Relaxed structures: Pnma BaCu2S2(001) on P21 Te2O5(100)

2 cells of BaCu2S2(001) on 2 of Te2O5(100), with [010] along [001]; the film is strained by +1.9% and −1.3% in the plane and +0.1% along its normal. The learned potential PET-MAD placed the film on the substrate, for up to three pairs of terminations. DFT then relaxed up to 6 Å on each side of the interface, with the rest of the substrate held and the rest of the film rigid, and the same atoms of each slab alone.

The interface (20 Ba, 40 Cu, 80 O, 40 S and 32 Te atoms), relaxed in r2SCAN+rVV10:
212
Lattice="0 7.9026 0 -9.3615 0 0 0 0 60.48" pbc="T T F"
O -7.658 5.208 6.884
O -2.977 5.208 6.884
O -8.434 2.917 8.075
O -3.753 2.917 8.075
Te -7.564 4.562 8.542
Te -2.884 4.562 8.542
Te -9.271 1.402 9.097
Te -4.59 1.402 9.097
O -6.532 6.149 9.099
O -1.852 6.149 9.099
O -7.582 0.601 9.263
O -2.901 0.601 9.263
O -6.271 3.527 9.566
O -1.591 3.527 9.566
O -8.712 5.089 10.004
O -4.031 5.089 10.004
O -5.264 0.105 10.637
O -0.583 0.105 10.637
O -8.875 2.457 10.678
O -4.194 2.457 10.678
Te -6.937 7.148 10.681
Te -2.256 7.148 10.681
Te -5.196 3.996 11.196
Te -0.515 3.996 11.196
O -6.058 5.565 11.708
O -1.377 5.565 11.708
O -6.308 2.798 12.236
O -1.627 2.798 12.236
O -8.628 4.26 12.629
O -3.948 4.26 12.629
O -8.377 1.481 13.27
O -3.696 1.481 13.27
Te -7.526 3.074 13.709
Te -2.845 3.074 13.709
O -6.583 4.661 14.21
O -1.902 4.661 14.21
Te -9.352 7.883 14.294
Te -4.672 7.883 14.294
O -7.709 6.994 14.379
O -3.029 6.994 14.379
O -6.297 2.071 14.85
O -1.616 2.071 14.85
O -8.637 3.552 15.239
O -3.957 3.552 15.239
O -5.369 6.532 15.71
O -0.688 6.532 15.71
Te -7.012 5.642 15.796
Te -2.331 5.642 15.796
O -8.923 0.962 15.879
O -4.242 0.962 15.879
Te -5.186 2.549 16.381
Te -0.505 2.549 16.381
O -6.036 4.142 16.82
O -1.356 4.142 16.82
O -6.311 1.407 17.446
O -1.63 1.407 17.446
O -8.651 2.811 17.827
O -3.97 2.811 17.827
O -8.377 0.075 18.453
O -3.696 0.075 18.453
Te -7.526 1.668 18.892
Te -2.845 1.668 18.892
O -6.583 3.255 19.394
O -1.902 3.255 19.394
Te -9.352 6.478 19.477
Te -4.672 6.478 19.477
O -7.709 5.588 19.563
O -3.029 5.588 19.563
O -6.297 0.666 20.034
O -1.616 0.666 20.034
O -8.637 2.146 20.423
O -3.957 2.146 20.423
O -5.369 5.126 20.893
O -0.688 5.126 20.893
Te -7.012 4.237 20.979
Te -2.331 4.237 20.979
O -8.923 7.459 21.063
O -4.242 7.459 21.063
Te -5.186 1.143 21.564
Te -0.505 1.143 21.564
O -6.036 2.736 22.003
O -1.356 2.736 22.003
O -1.628 7.895 22.644
O -6.226 0.004 22.741
O -3.907 1.506 22.91
O -8.643 1.341 23.046
O -8.238 6.516 23.694
O -3.768 6.67 23.705
Te -2.877 0.378 24.045
Te -7.494 0.241 24.161
O -8.077 3.921 24.432
O -6.606 1.885 24.623
O -1.842 1.93 24.596
Te -0.163 5.099 24.607
O -3.465 4.088 24.678
Te -4.895 5.346 24.804
O -1.704 7.181 25.194
O -3.972 0.981 25.472
O -6.286 7.309 25.516
O -8.706 0.705 25.713
Te -7.357 2.892 26.049
Te -2.609 2.898 26.086
O -1.042 3.959 26.064
O -8.882 5.922 26.205
O -5.976 4.154 26.282
O -4.261 6.111 26.42
Te -0.681 7.615 26.746
Te -5.068 0.023 27.057
O -1.504 1.446 27.266
O -6.297 1.653 27.278
O -6.184 7.123 28.44
Ba -7.427 5.059 28.676
O -8.976 6.995 29.071
Cu -1.946 1.321 29.316
Ba -7.679 1.218 29.463
S -0.831 3.27 29.816
S -0.989 7.176 29.957
Cu -1.871 5.16 30.058
Cu -5.032 7.193 30.202
S -3.857 1.201 30.583
Cu -4.851 3.14 30.587
S -4.026 5.207 30.661
S -6.836 3.335 31.662
S -6.829 7.241 31.749
Cu -9.214 3.285 31.831
Cu -9.267 7.228 31.961
Cu -5.869 1.337 32.416
Cu -5.777 5.268 32.384
Ba -2.85 3.251 33.024
Ba -2.987 7.208 33.021
S -0.365 1.316 33.103
S -0.374 5.246 33.117
Ba -7.631 3.277 34.608
Ba -7.631 7.228 34.608
S -5.036 1.304 34.713
S -5.036 5.255 34.713
Cu -1.056 1.315 35.287
Cu -1.056 5.266 35.287
Cu -4.411 3.253 35.989
S -2.003 3.28 36.039
Cu -4.411 7.204 35.989
S -2.003 7.231 36.039
S -8.388 1.276 36.853
Cu -5.975 1.3 36.902
S -8.388 5.227 36.853
Cu -5.975 5.251 36.902
Cu -9.332 3.241 37.606
Cu -9.332 7.192 37.606
S -5.354 3.255 38.176
S -5.354 7.206 38.176
Ba -2.756 1.278 38.286
Ba -2.756 5.229 38.286
Ba -7.437 1.282 39.769
Ba -7.437 5.234 39.769
S -0.67 3.256 39.879
S -0.67 7.207 39.879
Cu -4.654 3.241 40.45
Cu -4.654 7.193 40.45
S -3.707 1.275 41.202
Cu -1.295 1.303 41.153
S -3.707 5.227 41.202
Cu -1.295 5.255 41.153
S -6.681 3.284 42.015
S -6.681 7.236 42.015
Cu -9.091 3.251 42.066
Cu -9.091 7.203 42.066
Cu -5.736 1.321 42.77
Cu -5.736 5.272 42.77
S -0.356 1.299 43.342
S -0.356 5.25 43.342
Ba -2.95 3.28 43.447
Ba -2.95 7.231 43.447
Ba -7.631 3.277 44.934
Ba -7.631 7.228 44.934
S -5.036 1.304 45.039
S -5.036 5.255 45.039
Cu -1.056 1.315 45.613
Cu -1.056 5.266 45.613
Cu -4.411 3.253 46.315
Cu -4.411 7.204 46.315
S -2.003 3.28 46.365
S -2.003 7.231 46.365
S -8.388 1.276 47.178
Cu -5.975 1.3 47.228
S -8.388 5.227 47.178
Cu -5.975 5.251 47.228
Cu -9.332 3.241 47.932
Cu -9.332 7.192 47.932
S -5.354 3.255 48.502
S -5.354 7.206 48.502
Ba -2.756 1.278 48.612
Ba -2.756 5.229 48.612
Ba -7.518 1.278 50.138
S -0.666 3.252 50.139
Ba -7.518 5.229 50.138
S -0.666 7.203 50.139
Cu -4.653 3.246 50.732
Cu -4.653 7.197 50.732
Cu -1.114 1.275 51.371
Cu -1.114 5.226 51.371
S -3.596 1.27 51.479
S -3.596 5.221 51.479
Cu -5.565 1.287 52.606
S -6.557 3.26 52.624
Cu -5.565 5.239 52.606
S -6.557 7.211 52.624
Cu -8.716 3.25 53.192
Cu -8.716 7.201 53.192
S -0.388 1.274 53.564
Ba -2.656 3.248 53.567
S -0.388 5.225 53.564
Ba -2.656 7.2 53.567

The strained slab of Pnma BaCu2S2(001) alone (20 Ba, 40 Cu and 40 S atoms), relaxed in r2SCAN+rVV10:
100
Lattice="0 7.9026 0 -9.3615 0 0 0 0 38.4" pbc="T T F"
Ba -7.838 1.262 7.24
S -0.757 3.237 7.246
Ba -7.838 5.213 7.24
S -0.757 7.188 7.245
Cu -1.773 1.262 7.611
Cu -1.773 5.213 7.609
S -3.95 1.256 8.155
Cu -4.921 3.231 8.24
S -3.949 5.207 8.153
Cu -4.922 7.181 8.24
S -6.9 3.239 9.325
S -6.901 7.19 9.326
Cu 0.001 3.235 9.425
Cu 0.001 7.187 9.425
Cu -5.801 1.263 10.059
Cu -5.807 5.214 10.061
S -0.439 1.26 10.67
Ba -2.939 3.237 10.665
S -0.439 5.212 10.67
Ba -2.939 7.188 10.665
Ba -7.712 3.234 12.202
Ba -7.712 7.185 12.202
S -5.117 1.261 12.307
S -5.117 5.212 12.307
Cu -1.137 1.272 12.881
Cu -1.137 5.223 12.881
Cu -4.492 3.21 13.583
S -2.084 3.237 13.633
Cu -4.492 7.161 13.583
S -2.084 7.188 13.633
S -8.469 1.233 14.447
S -8.469 5.184 14.447
Cu -6.056 1.257 14.496
Cu -6.056 5.208 14.496
Cu -0.052 3.198 15.201
Cu -0.052 7.149 15.201
S -5.435 3.212 15.771
S -5.435 7.163 15.771
Ba -2.837 1.235 15.881
Ba -2.837 5.186 15.881
Ba -7.519 1.239 17.363
Ba -7.519 5.191 17.363
S -0.752 3.213 17.473
S -0.752 7.164 17.473
Cu -4.735 3.198 18.044
Cu -4.735 7.149 18.044
Cu -1.377 1.26 18.747
Cu -1.377 5.212 18.747
S -3.788 1.232 18.796
S -3.788 5.184 18.796
S -6.763 3.241 19.61
S -6.763 7.193 19.61
Cu -9.172 3.208 19.66
Cu -9.172 7.16 19.66
Cu -5.817 1.278 20.364
Cu -5.817 5.229 20.364
S -0.437 1.256 20.936
S -0.437 5.207 20.936
Ba -3.032 3.237 21.041
Ba -3.032 7.188 21.041
Ba -7.712 3.234 22.528
Ba -7.712 7.185 22.528
S -5.117 1.261 22.633
S -5.117 5.212 22.633
Cu -1.137 1.272 23.207
Cu -1.137 5.223 23.207
Cu -4.492 3.21 23.909
Cu -4.492 7.161 23.909
S -2.084 3.237 23.959
S -2.084 7.188 23.959
S -8.469 1.233 24.773
Cu -6.056 1.257 24.822
S -8.469 5.184 24.773
Cu -6.056 5.208 24.822
Cu -0.052 3.198 25.527
Cu -0.052 7.149 25.527
S -5.435 3.212 26.096
S -5.435 7.163 26.096
Ba -2.837 1.235 26.206
Ba -2.837 5.186 26.206
Ba -7.599 1.234 27.732
S -0.747 3.209 27.733
Ba -7.599 5.186 27.732
S -0.747 7.16 27.733
Cu -4.735 3.203 28.326
Cu -4.735 7.154 28.326
Cu -1.195 1.232 28.965
Cu -1.195 5.183 28.965
S -3.677 1.227 29.073
S -3.677 5.178 29.073
Cu -5.646 1.244 30.2
S -6.639 3.217 30.218
Cu -5.646 5.195 30.2
S -6.639 7.168 30.218
Cu -8.797 3.207 30.787
Cu -8.797 7.158 30.787
S -0.469 1.231 31.158
Ba -2.738 3.205 31.162
S -0.469 5.182 31.158
Ba -2.738 7.156 31.162

The interface (20 Ba, 40 Cu, 80 O, 40 S and 32 Te atoms), relaxed in r2SCAN+rVV10:
212
Lattice="0 7.9026 0 -9.3615 0 0 0 0 60.48" pbc="T T F"
O -7.066 4.751 6.796
O -2.385 4.751 6.796
O -8.551 2.86 8.059
O -3.87 2.86 8.059
Te -7.516 4.409 8.487
Te -2.836 4.409 8.487
O -6.616 6.081 9.03
O -1.935 6.081 9.03
Te -4.742 1.364 9.093
Te -0.061 1.364 9.093
O -7.768 0.471 9.198
O -3.087 0.471 9.198
O -6.329 3.404 9.623
O -1.648 3.404 9.623
O -8.745 5 9.904
O -4.064 5 9.904
O -5.451 0.094 10.622
O -0.77 0.094 10.622
Te -7.077 7.048 10.619
Te -2.396 7.048 10.619
O -8.903 2.379 10.67
O -4.222 2.379 10.67
Te -5.192 3.946 11.18
Te -0.511 3.946 11.18
O -6.063 5.524 11.641
O -1.383 5.524 11.641
O -6.283 2.778 12.267
O -1.602 2.778 12.267
O -8.606 4.254 12.588
O -3.925 4.254 12.588
O -8.377 1.481 13.266
O -3.696 1.481 13.266
Te -7.526 3.074 13.705
Te -2.845 3.074 13.705
O -6.583 4.661 14.206
O -1.902 4.661 14.206
Te -9.352 7.883 14.29
Te -4.672 7.883 14.29
O -7.709 6.994 14.375
O -3.029 6.994 14.375
O -6.297 2.071 14.846
O -1.616 2.071 14.846
O -8.637 3.552 15.235
O -3.957 3.552 15.235
O -5.369 6.532 15.706
O -0.688 6.532 15.706
Te -7.012 5.642 15.791
Te -2.331 5.642 15.791
O -8.923 0.962 15.875
O -4.242 0.962 15.875
Te -5.186 2.549 16.377
Te -0.505 2.549 16.377
O -6.036 4.142 16.815
O -1.356 4.142 16.815
O -6.311 1.407 17.442
O -1.63 1.407 17.442
O -8.651 2.811 17.823
O -3.97 2.811 17.823
O -8.377 0.075 18.449
O -3.696 0.075 18.449
Te -7.526 1.668 18.888
Te -2.845 1.668 18.888
O -6.583 3.255 19.389
O -1.902 3.255 19.389
Te -9.352 6.478 19.473
Te -4.672 6.478 19.473
O -7.709 5.588 19.559
O -3.029 5.588 19.559
O -6.297 0.666 20.029
O -1.616 0.666 20.029
O -8.637 2.146 20.418
O -3.957 2.146 20.418
O -5.369 5.126 20.889
O -0.688 5.126 20.889
Te -7.012 4.237 20.975
Te -2.331 4.237 20.975
O -8.923 7.459 21.058
O -4.242 7.459 21.058
Te -5.186 1.143 21.56
Te -0.505 1.143 21.56
O -6.036 2.736 21.999
O -1.356 2.736 21.999
O -1.63 7.873 22.581
O -6.279 0.023 22.729
O -8.684 1.366 23.049
O -3.918 1.446 22.959
O -8.273 6.522 23.706
O -3.784 6.642 23.672
Te -2.805 0.304 24.034
Te -7.554 0.267 24.158
O -8.181 3.941 24.537
O -6.639 1.904 24.603
O -1.873 1.918 24.609
O -3.419 4.019 24.658
Te -4.848 5.227 24.709
Te -0.216 5.222 24.695
O -1.651 7.227 25.17
O -3.978 0.91 25.504
O -6.316 7.259 25.46
O -8.684 0.727 25.726
Te -7.394 2.878 26.059
Te -2.506 2.88 26.161
O -1.07 4.082 26.182
O -6.021 4.165 26.253
O -8.869 6.015 26.281
O -4.25 6.054 26.315
Te -5.028 7.896 26.798
Te -0.652 7.736 27.009
O -6.166 1.584 27.163
O -1.288 1.66 27.275
Ba -7.522 5.411 28.453
O -8.668 7.746 28.468
O -5.851 7.074 29.198
Ba -7.052 1.478 29.588
S -4.527 3.441 29.931
Cu -3.578 1.435 30.023
Cu -3.481 5.339 30.119
S -4.479 7.31 30.059
Cu -0.335 7.49 30.254
Cu -0.524 3.474 30.705
S -1.353 5.523 30.734
S -1.465 1.488 30.832
S -7.913 3.581 31.79
Cu -5.565 3.615 31.914
S -7.939 7.474 31.868
Cu -5.524 7.46 32.072
Cu -8.964 1.567 32.516
Cu -8.98 5.507 32.476
Ba -2.568 3.505 33.135
Ba -2.425 7.451 33.139
S -5.05 1.556 33.225
S -5.038 5.495 33.246
Ba -7.149 3.517 34.727
Ba -7.149 7.468 34.727
S -0.382 1.544 34.832
S -0.382 5.495 34.832
Cu -4.362 1.555 35.406
Cu -4.362 5.506 35.406
Cu -1.008 3.493 36.108
Cu -1.008 7.444 36.108
S -3.415 3.52 36.158
S -3.415 7.471 36.158
Cu -8.805 1.54 37.021
S -6.392 1.516 36.972
Cu -8.805 5.491 37.021
S -6.392 5.467 36.972
Cu -5.448 3.481 37.726
Cu -5.448 7.432 37.726
S -0.065 3.495 38.296
S -0.065 7.446 38.296
Ba -2.662 1.518 38.406
Ba -2.662 5.47 38.406
Ba -7.343 1.522 39.888
Ba -7.343 5.474 39.888
S -4.748 3.496 39.998
S -4.748 7.447 39.998
Cu -0.765 3.481 40.569
Cu -0.765 7.432 40.569
Cu -4.123 1.543 41.272
S -1.711 1.515 41.321
Cu -4.123 5.495 41.272
S -1.711 5.467 41.321
S -8.098 3.524 42.135
S -8.098 7.476 42.135
Cu -5.689 3.491 42.185
Cu -5.689 7.443 42.185
Cu -9.044 1.561 42.889
Cu -9.044 5.512 42.889
S -5.063 1.539 43.461
S -5.063 5.49 43.461
Ba -2.468 3.52 43.566
Ba -2.468 7.471 43.566
Ba -7.149 3.517 45.053
Ba -7.149 7.468 45.053
S -0.382 1.544 45.158
S -0.382 5.495 45.158
Cu -4.362 1.555 45.732
Cu -4.362 5.506 45.732
Cu -1.008 3.493 46.434
Cu -1.008 7.444 46.434
S -3.415 3.52 46.484
S -3.415 7.471 46.484
Cu -8.805 1.54 47.347
S -6.392 1.516 47.298
Cu -8.805 5.491 47.347
S -6.392 5.467 47.298
Cu -5.448 3.481 48.052
Cu -5.448 7.432 48.052
S -0.065 3.495 48.621
S -0.065 7.446 48.621
Ba -2.662 1.518 48.731
Ba -2.662 5.47 48.731
Ba -7.262 1.518 50.257
S -4.753 3.492 50.258
Ba -7.262 5.469 50.257
S -4.753 7.443 50.258
Cu -0.765 3.486 50.851
Cu -0.765 7.437 50.851
Cu -4.304 1.515 51.49
Cu -4.304 5.466 51.49
S -1.822 1.51 51.598
S -1.822 5.461 51.598
Cu -9.215 1.527 52.725
S -8.222 3.5 52.743
Cu -9.215 5.479 52.725
S -8.222 7.451 52.743
Cu -6.064 3.49 53.312
Cu -6.064 7.441 53.312
S -5.03 1.514 53.683
Ba -2.762 3.488 53.687
S -5.03 5.465 53.683
Ba -2.762 7.439 53.687

The interface (20 Ba, 40 Cu, 80 O, 40 S and 32 Te atoms), relaxed in r2SCAN+rVV10:
212
Lattice="0 7.9026 0 -9.3615 0 0 0 0 61.44" pbc="T T F"
O -7.658 5.208 6.94
O -2.977 5.208 6.94
O -8.434 2.917 8.131
O -3.753 2.917 8.131
Te -7.564 4.562 8.599
Te -2.884 4.562 8.599
Te -9.271 1.402 9.153
Te -4.59 1.402 9.153
O -6.532 6.149 9.156
O -1.852 6.149 9.156
O -7.582 0.601 9.32
O -2.901 0.601 9.32
O -6.271 3.527 9.622
O -1.591 3.527 9.622
O -8.712 5.089 10.06
O -4.031 5.089 10.06
O -5.264 0.105 10.694
O -0.583 0.105 10.694
O -8.875 2.457 10.734
O -4.194 2.457 10.734
Te -6.937 7.148 10.738
Te -2.256 7.148 10.738
Te -5.196 3.996 11.252
Te -0.515 3.996 11.252
O -6.058 5.565 11.764
O -1.377 5.565 11.764
O -6.308 2.798 12.293
O -1.627 2.798 12.293
O -8.628 4.26 12.686
O -3.948 4.26 12.686
O -8.377 1.481 13.326
O -3.696 1.481 13.326
Te -7.526 3.074 13.765
Te -2.845 3.074 13.765
O -6.583 4.661 14.267
O -1.902 4.661 14.267
O -7.709 6.994 14.436
O -3.029 6.994 14.436
Te -9.352 7.883 14.35
Te -4.672 7.883 14.35
O -6.297 2.071 14.907
O -1.616 2.071 14.907
O -8.637 3.552 15.296
O -3.957 3.552 15.296
O -5.369 6.532 15.767
O -0.688 6.532 15.767
O -8.923 0.962 15.936
O -4.242 0.962 15.936
Te -7.012 5.642 15.852
Te -2.331 5.642 15.852
Te -5.186 2.549 16.437
Te -0.505 2.549 16.437
O -6.036 4.142 16.876
O -1.356 4.142 16.876
O -6.311 1.407 17.503
O -1.63 1.407 17.503
O -8.651 2.811 17.883
O -3.97 2.811 17.883
O -8.377 0.075 18.51
O -3.696 0.075 18.51
Te -7.526 1.668 18.948
Te -2.845 1.668 18.948
O -6.583 3.255 19.45
O -1.902 3.255 19.45
Te -9.352 6.478 19.534
Te -4.672 6.478 19.534
O -7.709 5.588 19.619
O -3.029 5.588 19.619
O -6.297 0.666 20.09
O -1.616 0.666 20.09
O -8.637 2.146 20.479
O -3.957 2.146 20.479
Te -7.012 4.237 21.035
Te -2.331 4.237 21.035
O -5.369 5.126 20.95
O -0.688 5.126 20.95
O -8.923 7.459 21.119
O -4.242 7.459 21.119
Te -5.186 1.143 21.621
Te -0.505 1.143 21.621
O -6.036 2.736 22.059
O -1.356 2.736 22.059
O -1.566 7.891 22.747
O -6.256 0.006 22.791
O -3.938 1.416 23.04
O -8.592 1.451 22.997
O -3.668 6.582 23.713
O -8.333 6.639 23.851
Te -2.847 0.275 24.13
Te -7.525 0.389 24.188
O -3.51 3.997 24.456
O -1.979 1.909 24.652
O -6.501 1.951 24.693
Te -4.952 5.186 24.703
O -8.099 4.055 24.757
Te -0.174 5.254 24.785
O -1.645 7.311 25.409
O -6.401 7.247 25.524
O -8.642 0.977 25.595
O -4.023 0.794 25.666
Te -2.808 2.912 26.052
O -1.276 4.029 26.142
Te -7.234 2.846 26.244
O -5.736 4.008 26.201
O -4.238 6.011 26.255
O -9.11 6.013 26.502
Te -5.154 7.734 26.905
Te -0.64 7.863 27.006
O -6.084 1.508 27.369
O -1.783 1.7 27.356
O -1.93 6.996 28.157
Ba -1.154 4.697 28.625
O -6.879 6.776 29.439
S -8.489 6.791 29.831
Ba -1.702 0.964 29.895
S -8.413 2.842 29.856
Ba -6.279 0.946 30.721
Ba -6.295 4.844 30.959
S -3.742 2.893 31.46
S -3.741 6.891 31.495
Cu -9.043 2.893 31.997
Cu -2.868 4.896 32.007
Cu -8.978 6.902 32.007
S -0.692 4.893 32.61
Cu -3.228 0.933 32.703
S -0.748 0.927 32.8
S -7.064 6.859 33.438
S -7.082 2.893 33.469
Cu -4.722 2.948 33.552
Cu -4.712 6.79 33.553
Cu -8.129 4.879 34.013
Cu -8.114 0.924 34.055
S -4.183 0.931 34.869
Ba -1.603 2.952 34.884
S -4.191 4.874 34.871
Ba -1.613 6.813 34.885
Ba -6.271 2.901 36.393
Ba -6.271 6.852 36.393
S -8.866 0.928 36.498
S -8.866 4.879 36.498
Cu -3.484 0.939 37.072
Cu -3.484 4.89 37.072
S -2.537 2.904 37.824
Cu -0.129 2.877 37.774
Cu -0.129 6.829 37.774
S -2.537 6.855 37.824
S -5.513 0.9 38.637
S -5.513 4.852 38.637
Cu -7.927 0.924 38.687
Cu -7.927 4.876 38.687
Cu -4.569 2.865 39.391
Cu -4.569 6.817 39.391
S -8.548 2.879 39.961
S -8.548 6.831 39.961
Ba -1.784 0.902 40.071
Ba -1.784 4.854 40.071
Ba -6.464 0.907 41.554
Ba -6.464 4.858 41.554
S -3.87 2.88 41.664
S -3.87 6.832 41.664
Cu -9.248 2.865 42.234
Cu -9.248 6.817 42.234
Cu -3.244 0.928 42.938
Cu -3.244 4.879 42.938
S -0.833 0.9 42.986
S -0.833 4.851 42.986
S -7.22 2.909 43.8
S -7.22 6.86 43.8
Cu -4.811 2.876 43.851
Cu -4.811 6.827 43.851
Cu -8.166 0.945 44.555
Cu -8.166 4.897 44.555
S -4.184 0.923 45.127
S -4.184 4.875 45.127
Ba -1.59 2.904 45.232
Ba -1.59 6.856 45.232
Ba -6.271 2.901 46.718
Ba -6.271 6.852 46.718
S -8.866 0.928 46.823
S -8.866 4.879 46.823
Cu -3.484 0.939 47.398
Cu -3.484 4.89 47.398
S -2.537 2.904 48.15
Cu -0.129 2.877 48.1
Cu -0.129 6.829 48.1
S -2.537 6.855 48.15
Cu -7.927 0.924 49.012
S -5.513 0.9 48.963
Cu -7.927 4.876 49.012
S -5.513 4.852 48.963
Cu -4.569 2.865 49.717
Cu -4.569 6.817 49.717
S -8.558 2.897 50.214
S -8.558 6.849 50.214
Ba -1.662 0.92 50.424
Ba -1.662 4.872 50.424
Ba -6.682 0.914 51.816
Ba -6.682 4.865 51.816
S -3.906 2.893 51.994
S -3.906 6.844 51.994
Cu -3.357 0.918 53.033
Cu -3.357 4.869 53.033
S -1.13 0.918 53.596
Cu -0.207 2.894 53.645
S -1.13 4.869 53.596
Cu -0.207 6.845 53.645
Cu -5.128 2.886 53.786
Cu -5.128 6.837 53.786
Cu -8.276 0.919 54.48
S -7.149 2.894 54.545
Cu -8.276 4.871 54.48
S -7.149 6.845 54.545

The strained slab of Pnma BaCu2S2(001) alone (20 Ba, 40 Cu and 40 S atoms), relaxed in r2SCAN+rVV10:
100
Lattice="0 7.9026 0 -9.3615 0 0 0 0 38.4" pbc="T T F"
S -8.544 2.9 6.837
S -8.544 6.851 6.837
Ba -1.46 0.925 6.952
Ba -1.46 4.876 6.952
Ba -6.458 0.924 8.145
Ba -6.458 4.875 8.145
S -3.792 2.9 8.304
S -3.792 6.851 8.304
Cu -9.097 2.901 9.069
Cu -9.097 6.852 9.069
Cu -3.265 0.923 9.62
Cu -3.265 4.875 9.62
S -0.809 0.925 9.784
S -0.809 4.876 9.784
S -7.117 2.9 10.479
Cu -4.711 2.898 10.499
Cu -4.711 6.849 10.499
S -7.117 6.851 10.479
Cu -8.131 0.924 11.22
Cu -8.131 4.875 11.22
S -4.163 0.923 11.828
S -4.163 4.874 11.828
Ba -1.591 2.901 11.957
Ba -1.591 6.852 11.957
Ba -6.225 2.897 13.409
Ba -6.225 6.848 13.409
S -8.82 0.924 13.514
S -8.82 4.875 13.514
Cu -3.438 0.935 14.088
Cu -3.438 4.886 14.088
S -2.491 2.9 14.84
Cu -0.084 2.873 14.79
Cu -0.084 6.824 14.79
S -2.491 6.851 14.84
Cu -7.881 0.92 15.703
S -5.468 0.896 15.654
S -5.468 4.847 15.654
Cu -7.881 4.871 15.703
Cu -4.524 2.861 16.408
Cu -4.524 6.812 16.408
S -8.502 2.875 16.978
S -8.502 6.826 16.978
Ba -1.739 0.898 17.088
Ba -1.739 4.849 17.088
Ba -6.419 0.902 18.57
Ba -6.419 4.854 18.57
S -3.824 2.876 18.68
S -3.824 6.827 18.68
Cu -9.202 2.861 19.251
Cu -9.202 6.812 19.251
Cu -3.199 0.923 19.954
S -0.787 0.895 20.003
S -0.787 4.847 20.003
Cu -3.199 4.875 19.954
S -7.175 2.904 20.817
S -7.175 6.856 20.817
Cu -4.765 2.871 20.867
Cu -4.765 6.823 20.867
Cu -8.12 0.941 21.571
Cu -8.12 4.892 21.571
S -4.139 0.919 22.143
S -4.139 4.87 22.143
Ba -1.544 2.9 22.248
Ba -1.544 6.851 22.248
Ba -6.225 2.897 23.735
Ba -6.225 6.848 23.735
S -8.82 0.924 23.84
S -8.82 4.875 23.84
Cu -3.438 0.935 24.414
Cu -3.438 4.886 24.414
Cu -0.084 2.873 25.116
Cu -0.084 6.824 25.116
S -2.491 2.9 25.166
S -2.491 6.851 25.166
Cu -7.881 0.92 26.029
S -5.468 0.896 25.98
S -5.468 4.847 25.98
Cu -7.881 4.871 26.029
Cu -4.524 2.861 26.733
Cu -4.524 6.812 26.733
S -8.512 2.893 27.231
S -8.512 6.844 27.231
Ba -1.617 0.916 27.44
Ba -1.617 4.867 27.44
Ba -6.636 0.91 28.832
Ba -6.636 4.861 28.832
S -3.861 2.889 29.011
S -3.861 6.84 29.011
Cu -3.312 0.914 30.05
Cu -3.312 4.865 30.05
S -1.084 0.914 30.613
S -1.084 4.865 30.613
Cu -0.162 2.889 30.661
Cu -0.162 6.841 30.661
Cu -5.082 2.881 30.803
Cu -5.082 6.832 30.803
Cu -8.231 0.915 31.497
Cu -8.231 4.866 31.497
S -7.103 2.89 31.561
S -7.103 6.841 31.561
